Relaxed structures: Pd5Al with Fe on 6 of 20 Pd sites

The cell and atoms relaxed within their starting symmetry. The learned potential PET-MAD chose the sites of any additives.

The crystal (Al4Fe6Pd14), relaxed in r2SCAN:
{"group": "Pm", "cell": {"a": 8.079, "b": 3.966, "c": 10.619, "beta": 94.74}, "sites": [["Al", "1a", 0.1187, 0, 0.9233], ["Al", "1a", 0.3616, 0, 0.438], ["Al", "1b", 0.5913, 0.5, 0.5842], ["Al", "1b", 0.9267, 0.5, 0.0633], ["Fe", "1a", 0.4111, 0, 0.1858], ["Fe", "1a", 0.4598, 0, 0.951], ["Fe", "1a", 0.7185, 0, 0.1867], ["Fe", "1b", 0.289, 0.5, 0.0701], ["Fe", "1b", 0.5426, 0.5, 0.2993], ["Fe", "1b", 0.5928, 0.5, 0.0728], ["Pd", "1a", 0.0518, 0, 0.4249], ["Pd", "1a", 0.071, 0, 0.159], ["Pd", "1a", 0.0978, 0, 0.6863], ["Pd", "1a", 0.4366, 0, 0.6854], ["Pd", "1a", 0.6768, 0, 0.4307], ["Pd", "1a", 0.7656, 0, 0.6889], ["Pd", "1a", 0.7881, 0, 0.9577], ["Pd", "1b", 0.2305, 0.5, 0.3034], ["Pd", "1b", 0.2576, 0.5, 0.559], ["Pd", "1b", 0.284, 0.5, 0.8308], ["Pd", "1b", 0.6108, 0.5, 0.8285], ["Pd", "1b", 0.8666, 0.5, 0.2919], ["Pd", "1b", 0.9008, 0.5, 0.5527], ["Pd", "1b", 0.9501, 0.5, 0.8261]]}
